Relaxed structures from a DFT study of interstitial F at the threading mixed (a+c) dislocation in GaN (P63mc)

They can include metastable forms and reference structures, such as a clean host or a free molecule. Learned potentials proposed many of the starting structures, and made any amorphous part.

The defect in the dipole's cell (FGa336N336, net moment 0.8 μB), relaxed in r2SCAN:
673
Lattice="19.2073 -19.3712 2.4399 18.9034 19.3712 -3.2153 0 0 10.3674" pbc="T T T"
N 21.722 9.223 -1.783
N 17.005 11.964 -1.833
N 23.354 12.005 -1.803
N 20.199 11.981 -1.749
N 15.581 14.791 -1.749
Ga 28.037 7.477 -1.56
N 18.778 14.757 -1.639
N 21.949 14.767 -1.634
Ga 13.719 10.104 -1.49
Ga 15.31 7.265 -1.354
Ga 26.455 10.183 -1.4
N 20.643 17.538 -1.429
N 17.473 17.554 -1.438
Ga 15.402 12.906 -1.257
Ga 26.612 4.75 -1.186
Ga 24.909 7.448 -1.233
Ga 16.92 10.095 -1.244
Ga 23.307 10.172 -1.192
Ga 24.951 12.929 -1.198
Ga 18.554 7.342 -1.131
Ga 21.754 7.402 -1.095
Ga 20.129 10.133 -1.142
Ga 18.608 12.89 -1.107
Ga 21.794 12.913 -1.088
Ga 23.486 4.684 -0.96
Ga 17.203 15.677 -0.974
Ga 20.326 4.619 -0.916
Ga 20.389 15.673 -0.929
Ga 28.655 2.084 -0.842
Ga 35.315 0.961 -0.663
Ga 32.062 1.162 -0.654
Ga 25.409 2.011 -0.723
Ga 19.089 18.445 -0.715
Ga 19.133 1.827 -0.623
Ga 22.282 1.888 -0.642
N 32.578 4.808 -0.481
Ga 21.049 -0.916 -0.294
Ga 24.183 -0.854 -0.334
Ga 27.135 -0.551 -0.314
N 7.074 4.642 -0.27
Ga 34.136 3.739 -0.194
Ga 12.853 0.538 -0.128
N 10.351 4.571 -0.098
Ga 9.883 0.843 0.03
Ga 3.566 0.923 0.047
Ga 6.732 0.917 0.039
N 8.86 7.391 -0.032
Ga 26.28 -3.612 0.092
N 29.509 4.847 0.171
N 10.531 10.184 0.164
Ga 16.804 -3.797 0.309
Ga 5.438 3.697 0.266
Ga 8.651 3.664 0.34
N 12.123 7.307 0.257
Ga 28.066 -6.362 0.446
N 31.626 -4.567 0.365
N 13.728 4.394 0.425
N 27.968 7.5 0.38
Ga 29.856 -3.767 0.535
Ga 31.154 4.102 0.496
Ga 7.207 6.466 0.473
N 13.742 10.139 0.481
N 26.406 10.203 0.543
Ga 11.927 3.571 0.567
N 15.339 7.263 0.618
N 12.217 -4.761 0.709
Ga 10.428 6.404 0.668
N 24.885 7.435 0.713
N 16.931 10.107 0.72
N 15.395 12.938 0.708
Ga 15.409 -6.583 0.815
N 26.574 4.709 0.758
Ga 29.598 6.64 0.809
N 18.57 7.325 0.831
N 20.123 10.137 0.814
N 23.282 10.179 0.757
N 24.902 12.96 0.75
Ga 31.397 -6.427 0.883
N 17.131 4.496 0.936
N 21.757 7.384 0.858
Ga 12.093 9.182 0.921
N 18.59 12.912 0.852
N 21.762 12.936 0.865
N 33.514 -1.729 0.971
N 30.408 -1.618 0.963
N 20.358 4.583 1.043
N 23.509 4.638 0.99
Ga 13.679 6.275 1.046
Ga 28.019 9.299 1.02
N 17.148 15.712 0.985
N 20.339 15.707 1.026
N 28.704 2.012 1.119
N 7.561 -7.37 1.213
Ga 13.859 -4.047 1.17
N 25.503 1.893 1.236
Ga 15.297 9.149 1.228
Ga 13.729 12.009 1.157
N 19.037 18.488 1.239
Ga 12.289 -6.573 1.311
N 9.237 -4.655 1.25
Ga 33.194 -3.628 1.299
N 35.332 0.992 1.295
N 32.106 1.149 1.295
N 19.169 1.779 1.335
N 22.332 1.842 1.315
Ga 28.171 3.854 1.311
Ga 26.498 6.556 1.265
Ga 24.883 9.267 1.316
N 16.013 1.634 1.355
Ga 16.959 6.388 1.419
Ga 18.524 9.192 1.419
Ga 21.724 9.234 1.449
Ga 16.96 11.965 1.387
Ga 23.351 12.003 1.432
Ga 10.7 -9.224 1.461
N 6.174 -4.596 1.485
Ga 20.191 6.453 1.547
Ga 23.367 6.497 1.497
Ga 20.175 11.978 1.478
Ga 15.471 14.775 1.451
N 11.206 -1.978 1.554
N 24.251 -0.911 1.619
N 27.422 -0.838 1.562
Ga 15.589 3.509 1.587
Ga 25.122 3.761 1.647
Ga 18.724 14.74 1.581
Ga 21.918 14.753 1.595
N 8.063 -1.841 1.676
N 14.766 -1.369 1.699
N 17.908 -1.058 1.721
N 21.087 -0.96 1.662
Ga 35.132 -0.896 1.725
Ga 31.971 -0.775 1.741
Ga 18.803 3.652 1.744
N 34.094 3.79 1.744
Ga 9.175 -6.492 1.757
Ga 10.842 -3.816 1.835
N 4.904 -1.823 1.757
N 12.835 0.57 1.802
Ga 21.987 3.709 1.756
Ga 17.42 17.524 1.779
Ga 20.603 17.515 1.796
N 19.887 -3.748 2.022
N 23.051 -3.703 1.961
N 26.283 -3.67 2.048
N 3.589 0.948 2.003
N 6.754 0.947 1.993
N 9.896 0.886 1.981
Ga 23.968 0.972 2.027
Ga 27.191 1.091 1.963
N 23.061 -14.724 2.123
Ga 7.779 -3.699 2.123
Ga 17.667 0.83 2.104
Ga 20.802 0.917 2.074
Ga 30.471 1.895 2.061
Ga 33.791 1.915 2.051
N 19.887 -14.725 2.173
N 21.633 -6.484 2.199
N 24.83 -6.451 2.21
N 16.783 -3.882 2.246
Ga 14.657 0.578 2.249
N 5.461 3.724 2.224
N 16.759 -14.678 2.342
N 21.625 -11.98 2.267
N 24.824 -11.969 2.268
N 23.273 -9.22 2.278
Ga 4.647 -3.682 2.251
Ga 29.03 -1.857 2.303
N 8.678 3.703 2.303
N 18.465 -11.978 2.407
N 20.095 -9.249 2.354
N 26.487 -9.208 2.362
N 18.484 -6.538 2.365
N 28.058 -6.45 2.411
Ga 19.556 -1.882 2.439
Ga 22.716 -1.83 2.385
Ga 25.876 -1.781 2.36
Ga 12.881 -1.395 2.399
Ga 9.709 -0.998 2.38
Ga 6.526 -0.924 2.448
N 31.026 3.784 2.358
N 7.229 6.492 2.434
Ga 19.601 -18.453 2.511
N 29.591 -3.795 2.453
Ga 16.394 -2.036 2.528
Ga 3.353 -0.919 2.488
N 11.951 3.596 2.522
N 16.944 -9.255 2.594
N 10.46 6.431 2.635
Ga 21.466 -15.685 2.715
N 15.338 -11.929 2.701
Ga 21.501 -4.619 2.697
Ga 24.681 -4.575 2.7
Ga 11.563 1.7 2.715
Ga 2.035 1.846 2.724
Ga 8.384 1.821 2.727
Ga 5.208 1.854 2.711
N 29.539 6.568 2.746
Ga 18.321 -15.686 2.807
N 15.351 -6.559 2.753
N 31.374 -6.378 2.844
Ga 32.666 4.663 2.763
Ga 20.055 -12.924 2.925
Ga 23.217 -12.909 2.857
Ga 21.698 -10.154 2.94
Ga 24.872 -10.132 2.937
Ga 20.095 -7.412 2.949
Ga 23.244 -7.367 2.865
Ga 18.398 -4.683 2.853
Ga 27.928 -4.587 2.929
N 12.119 9.194 2.895
N 13.794 -9.233 2.975
Ga 26.437 -7.352 2.958
N 13.739 -3.779 2.991
Ga 7.093 4.615 2.952
N 13.736 6.295 3.023
N 27.974 9.266 2.96
Ga 16.926 -12.904 3.135
N 12.203 -11.879 3.137
Ga 18.552 -10.171 3.099
Ga 28.087 -10.126 3.084
Ga 10.356 4.529 3.115
N 13.739 12.052 3.125
Ga 16.976 -7.44 3.219
Ga 29.694 -7.313 3.239
N 26.443 6.51 3.208
Ga 8.85 7.378 3.186
N 15.322 9.161 3.197
N 12.224 -6.52 3.25
Ga 15.327 -4.721 3.316
N 33.11 -3.588 3.259
N 28.071 3.755 3.259
N 24.857 9.249 3.261
Ga 15.418 -10.14 3.41
N 10.641 -9.193 3.402
Ga 29.647 4.789 3.416
N 16.984 6.374 3.383
N 23.334 6.467 3.446
N 18.538 9.191 3.378
N 21.719 9.224 3.401
Ga 10.495 10.188 3.38
N 16.979 11.984 3.352
N 20.189 11.985 3.434
N 23.351 12.005 3.381
N 15.503 14.827 3.421
Ga 13.83 -12.789 3.524
Ga 31.341 -4.481 3.461
N 15.54 3.515 3.531
N 20.182 6.43 3.502
Ga 12.082 7.29 3.467
N 18.754 14.763 3.541
N 21.94 14.768 3.548
Ga 13.848 -7.439 3.644
N 25.048 3.713 3.588
Ga 28.034 7.476 3.624
N 9.113 -6.452 3.7
N 35.079 -0.843 3.68
N 32.005 -0.634 3.696
N 18.765 3.62 3.702
N 21.937 3.666 3.708
Ga 13.764 4.414 3.66
Ga 13.694 10.144 3.687
N 17.457 17.563 3.737
Ga 12.271 -10.094 3.823
N 10.745 -3.735 3.77
Ga 15.302 7.279 3.828
Ga 26.454 10.181 3.783
N 20.636 17.538 3.752
N 27.044 1.045 3.888
N 30.281 1.4 3.892
Ga 16.91 10.108 3.937
Ga 15.37 12.934 3.924
Ga 12.361 -4.72 3.956
N 20.742 0.865 4.026
N 23.885 0.916 3.981
N 33.819 2.056 4.001
Ga 26.603 4.745 4.001
Ga 24.908 7.445 3.95
Ga 20.125 10.136 4.041
Ga 23.305 10.171 3.991
Ga 24.949 12.928 3.985
Ga 10.718 -7.403 4.1
N 7.709 -3.651 4.069
N 17.617 0.787 4.053
Ga 17.081 4.55 4.148
Ga 18.55 7.347 4.052
Ga 21.753 7.401 4.088
Ga 18.596 12.895 4.077
Ga 21.79 12.914 4.095
N 4.59 -3.643 4.201
Ga 33.419 -1.776 4.172
N 28.883 -1.688 4.239
N 14.618 0.547 4.182
Ga 23.489 4.675 4.22
Ga 17.184 15.69 4.204
N 22.647 -1.885 4.338
N 25.778 -1.831 4.305
N 12.827 -1.327 4.335
N 9.649 -0.948 4.339
Ga 28.571 2.126 4.346
Ga 20.325 4.62 4.266
Ga 20.38 15.674 4.252
N 19.499 -1.94 4.392
N 3.298 -0.878 4.441
N 6.466 -0.877 4.403
N 19.619 -18.425 4.468
Ga 7.584 -7.37 4.454
Ga 9.263 -4.681 4.494
N 16.39 -2.116 4.478
Ga 35.322 0.952 4.518
Ga 32.21 1.206 4.506
Ga 22.279 1.884 4.539
Ga 25.413 1.967 4.451
Ga 19.088 18.45 4.465
N 21.448 -4.662 4.65
Ga 30.27 -0.475 4.56
Ga 15.984 1.717 4.577
Ga 19.13 1.828 4.559
N 21.482 -15.66 4.669
Ga 6.163 -4.611 4.722
N 24.644 -4.607 4.659
Ga 27.257 -0.715 4.716
N 11.5 1.781 4.673
N 1.989 1.887 4.678
N 5.164 1.895 4.666
N 8.343 1.869 4.684
N 32.561 4.784 4.695
N 18.321 -15.658 4.757
N 23.228 -12.889 4.812
N 23.23 -7.38 4.821
N 18.321 -4.743 4.798
Ga 11.152 -2.067 4.788
N 20.048 -12.908 4.875
N 21.686 -10.15 4.892
N 24.884 -10.117 4.896
N 20.052 -7.433 4.897
N 26.455 -7.335 4.926
N 27.902 -4.537 4.897
Ga 8.03 -1.876 4.903
Ga 14.736 -1.284 4.936
Ga 17.877 -0.993 4.943
Ga 21.04 -0.917 4.887
Ga 24.18 -0.862 4.852
N 7.075 4.647 4.915
N 18.517 -10.174 5.045
Ga 4.87 -1.846 4.985
Ga 34.142 3.753 5.006
N 16.892 -12.893 5.079
N 28.11 -10.11 5.051
Ga 12.852 0.539 5.056
N 10.35 4.576 5.086
Ga 18.07 -17.525 5.216
N 16.909 -7.475 5.161
N 29.714 -7.289 5.216
Ga 23.003 -3.669 5.185
Ga 26.191 -3.606 5.246
Ga 9.882 0.844 5.213
Ga 3.563 0.923 5.231
Ga 6.73 0.917 5.222
N 8.863 7.406 5.154
N 15.211 -4.812 5.254
Ga 19.862 -3.709 5.254
N 29.509 4.849 5.345
Ga 19.933 -14.765 5.407
Ga 23.095 -14.751 5.352
N 15.359 -10.168 5.352
Ga 21.626 -6.462 5.431
Ga 24.805 -6.423 5.438
N 12.121 7.318 5.44
N 10.537 10.226 5.353
N 13.751 -12.86 5.462
Ga 21.653 -11.994 5.5
Ga 24.835 -11.977 5.495
Ga 23.277 -9.213 5.507
N 31.28 -4.393 5.453
Ga 16.799 -3.798 5.493
Ga 29.495 -3.579 5.502
Ga 5.438 3.699 5.45
Ga 8.65 3.666 5.524
Ga 16.817 -14.749 5.572
Ga 18.51 -12.006 5.644
Ga 20.117 -9.246 5.59
Ga 26.477 -9.191 5.587
N 13.775 -7.475 5.584
Ga 18.501 -6.513 5.606
Ga 28.026 -6.383 5.643
N 13.723 4.399 5.607
N 27.968 7.504 5.562
Ga 7.21 6.474 5.657
N 13.745 10.147 5.657
N 26.406 10.204 5.726
N 12.209 -10.128 5.762
Ga 16.986 -9.274 5.836
Ga 11.925 3.574 5.75
Ga 31.157 4.145 5.759
N 15.336 7.265 5.799
Ga 15.392 -11.985 5.942
N 12.215 -4.762 5.893
N 26.565 4.731 5.939
Ga 10.428 6.41 5.852
N 24.88 7.443 5.895
N 16.935 10.104 5.901
N 23.281 10.181 5.94
N 15.422 12.939 5.891
N 24.905 12.96 5.933
N 10.654 -7.424 6.039
Ga 15.406 -6.586 5.999
Ga 31.304 -6.312 6.021
Ga 29.595 6.644 6
N 18.568 7.325 6.014
N 21.752 7.388 6.04
N 20.124 10.136 5.996
N 18.601 12.911 6.035
N 21.767 12.936 6.048
N 33.465 -1.671 6.138
N 17.127 4.496 6.118
Ga 12.094 9.195 6.105
Ga 13.85 -9.266 6.219
N 20.351 4.586 6.225
N 23.493 4.654 6.168
Ga 13.677 6.278 6.229
Ga 28.02 9.302 6.205
N 17.219 15.721 6.163
N 20.364 15.709 6.207
N 28.633 2.067 6.274
Ga 13.756 12.005 6.329
Ga 12.274 -11.924 6.381
N 7.56 -7.371 6.396
N 9.235 -4.656 6.434
Ga 13.857 -4.049 6.355
N 32.256 1.34 6.431
N 25.44 1.944 6.405
Ga 15.3 9.147 6.408
N 19.069 18.494 6.419
Ga 12.288 -6.574 6.494
Ga 33.165 -3.541 6.509
N 30.294 -0.415 6.483
N 35.346 1.024 6.48
N 16.009 1.634 6.538
N 19.16 1.781 6.518
N 22.31 1.851 6.496
Ga 28.167 3.892 6.518
Ga 26.493 6.57 6.45
Ga 24.882 9.271 6.5
Ga 10.7 -9.227 6.645
Ga 16.958 6.388 6.602
Ga 18.527 9.189 6.602
Ga 21.724 9.235 6.632
Ga 16.977 11.954 6.57
Ga 23.355 12.003 6.616
N 6.171 -4.596 6.669
N 11.204 -1.979 6.738
N 27.183 -0.683 6.664
Ga 20.188 6.454 6.73
Ga 23.361 6.507 6.68
Ga 20.183 11.974 6.662
Ga 15.589 14.761 6.653
N 21.064 -0.957 6.844
N 24.196 -0.891 6.808
Ga 15.589 3.509 6.772
Ga 25.102 3.795 6.825
Ga 18.765 14.736 6.768
Ga 21.933 14.752 6.779
Ga 9.174 -6.493 6.941
N 4.901 -1.824 6.939
N 8.061 -1.842 6.859
N 14.762 -1.37 6.882
N 17.899 -1.058 6.905
Ga 35.143 -0.862 6.897
Ga 18.799 3.653 6.927
Ga 21.978 3.716 6.939
N 34.13 3.851 6.944
Ga 10.84 -3.817 7.019
Ga 32.108 -0.567 6.96
N 12.833 0.569 6.986
Ga 17.475 17.526 6.97
Ga 20.625 17.516 6.982
N 23.027 -3.697 7.143
Ga 28.849 -1.366 7.09
Ga 27.096 1.187 7.118
N 18.03 -17.471 7.17
N 19.878 -3.748 7.206
N 26.207 -3.612 7.21
N 3.591 0.948 7.186
N 6.754 0.946 7.177
N 9.895 0.886 7.165
Ga 23.938 0.989 7.21
Ga 30.415 1.654 7.154
N 23.062 -14.721 7.307
Ga 7.777 -3.7 7.306
Ga 17.661 0.83 7.288
Ga 20.789 0.92 7.257
Ga 33.839 1.998 7.293
N 19.886 -14.726 7.357
N 21.633 -6.484 7.383
N 24.833 -6.432 7.398
N 16.779 -3.883 7.431
Ga 4.644 -3.683 7.433
Ga 14.654 0.577 7.433
N 5.463 3.725 7.408
N 16.756 -14.679 7.518
N 21.627 -11.978 7.451
N 24.829 -11.957 7.454
N 20.096 -9.25 7.537
N 23.277 -9.214 7.462
N 18.483 -6.54 7.549
N 29.218 -3.204 7.494
Ga 25.816 -1.735 7.545
N 8.678 3.702 7.486
N 18.466 -11.979 7.589
N 26.502 -9.171 7.55
N 28.089 -6.325 7.61
Ga 19.543 -1.882 7.623
Ga 22.685 -1.826 7.565
Ga 12.879 -1.395 7.583
Ga 9.708 -0.999 7.563
Ga 6.524 -0.924 7.631
N 31.043 3.832 7.561
N 7.232 6.494 7.617
Ga 19.599 -18.457 7.694
Ga 16.389 -2.037 7.712
Ga 3.351 -0.919 7.67
N 11.951 3.594 7.705
N 16.942 -9.259 7.778
N 10.462 6.429 7.818
Ga 21.466 -15.685 7.898
N 15.334 -11.936 7.882
N 15.35 -6.561 7.937
Ga 21.491 -4.619 7.882
Ga 24.656 -4.557 7.886
Ga 11.562 1.699 7.898
Ga 2.039 1.847 7.908
Ga 8.383 1.82 7.911
Ga 5.209 1.854 7.894
N 29.537 6.571 7.935
Ga 18.32 -15.687 7.989
Ga 23.221 -12.904 8.04
Ga 23.25 -7.361 8.049
N 31.413 -6.311 8.003
Ga 18.393 -4.685 8.037
Ga 32.667 4.696 7.953
Ga 20.057 -12.924 8.108
Ga 21.701 -10.152 8.124
Ga 24.883 -10.114 8.121
Ga 20.095 -7.413 8.133
Ga 26.464 -7.302 8.142
Ga 27.853 -4.437 8.112
Ga 7.095 4.616 8.136
N 12.129 9.184 8.077
N 27.974 9.269 8.144
N 13.793 -9.235 8.158
N 13.739 -3.781 8.175
N 13.739 6.288 8.207
Ga 16.928 -12.903 8.317
N 12.202 -11.882 8.321
Ga 18.553 -10.172 8.282
Ga 28.096 -10.105 8.269
Ga 10.356 4.528 8.298
N 13.803 11.98 8.301
Ga 16.976 -7.443 8.402
Ga 29.725 -7.253 8.426
N 12.225 -6.521 8.434
N 26.442 6.519 8.393
Ga 8.852 7.378 8.368
N 15.341 9.136 8.379
N 24.857 9.252 8.445
Ga 15.326 -4.723 8.501
N 33.312 -3.555 8.463
N 30.306 -3.156 8.494
N 28.068 3.765 8.453
Ga 15.417 -10.144 8.594
N 10.643 -9.193 8.585
Ga 29.663 4.77 8.59
N 16.99 6.365 8.567
N 23.332 6.473 8.629
Ga 12.084 7.282 8.65
N 18.547 9.183 8.562
Ga 10.505 10.181 8.559
Ga 13.829 -12.795 8.706
N 15.543 3.512 8.716
N 20.185 6.428 8.686
Ga 13.848 -7.441 8.828
Ga 31.646 -4.512 8.782
N 35.165 -0.82 8.849
N 25.042 3.739 8.77
Ga 13.766 4.409 8.845
N 9.114 -6.453 8.884
N 32.165 -0.619 8.879
N 18.769 3.618 8.886
N 21.938 3.669 8.893
Ga 12.271 -10.095 9.008
N 10.746 -3.735 8.954
N 30.353 1.561 9.04
Ga 12.361 -4.721 9.139
F 28.768 -0.987 9.067
N 27.035 1.117 9.088
N 17.621 0.786 9.238
N 20.748 0.866 9.211
N 23.896 0.931 9.169
N 33.765 2.027 9.247
Ga 10.719 -7.404 9.284
N 7.713 -3.651 9.252
Ga 17.085 4.545 9.334
N 4.599 -3.643 9.384
Ga 33.579 -1.769 9.382
N 14.62 0.546 9.365
N 22.663 -1.882 9.522
N 25.846 -1.797 9.507
Ga 30.622 -1.494 9.478
N 12.83 -1.328 9.519
N 9.652 -0.948 9.522
Ga 7.586 -7.369 9.638
N 19.507 -1.938 9.578
N 3.311 -0.876 9.623
N 6.471 -0.877 9.586
N 19.625 -18.422 9.65
Ga 9.266 -4.682 9.678
N 16.395 -2.115 9.663
N 21.466 -4.655 9.836
Ga 15.986 1.715 9.761
N 5.166 1.895 9.85
N 21.487 -15.659 9.852
N 18.333 -15.647 9.939
Ga 6.169 -4.612 9.905
N 24.694 -4.582 9.851
N 11.502 1.78 9.856
N 1.991 1.889 9.862
N 8.345 1.868 9.867
N 23.233 -12.885 9.995
N 23.244 -7.369 10.004
N 18.329 -4.739 9.982
Ga 11.154 -2.068 9.971
N 20.055 -12.902 10.058
N 21.694 -10.144 10.075
N 24.894 -10.108 10.078
N 20.061 -7.427 10.08
N 26.484 -7.312 10.104
N 28.041 -4.46 10.083
Ga 8.034 -1.876 10.087
Ga 14.739 -1.284 10.121
Ga 17.883 -0.993 10.128
N 18.524 -10.164 10.227
N 28.118 -10.107 10.234
Ga 4.879 -1.846 10.169
N 16.906 -12.868 10.26
N 16.914 -7.468 10.344
Ga 18.084 -17.513 10.401
N 29.76 -7.284 10.398
N 15.215 -4.81 10.438
Ga 19.873 -3.707 10.438
Ga 23.029 -3.667 10.373
Ga 23.099 -14.749 10.535
N 15.366 -10.154 10.534
Ga 19.943 -14.759 10.59
N 13.766 -12.828 10.643
Ga 21.636 -6.457 10.615
Ga 24.824 -6.413 10.619
Ga 21.659 -11.989 10.683
Ga 24.839 -11.972 10.677
Ga 23.284 -9.207 10.691
Ga 16.845 -14.716 10.765
Ga 18.522 -11.993 10.828
Ga 20.124 -9.239 10.773
Ga 26.488 -9.182 10.768
N 13.777 -7.472 10.768
Ga 18.506 -6.509 10.789
N 12.21 -10.122 10.946
Ga 16.992 -9.266 11.02
Ga 15.403 -11.969 11.126
N 10.655 -7.422 11.222
Ga 13.852 -9.263 11.402
Ga 12.274 -11.921 11.562
N 18.03 -17.465 12.356
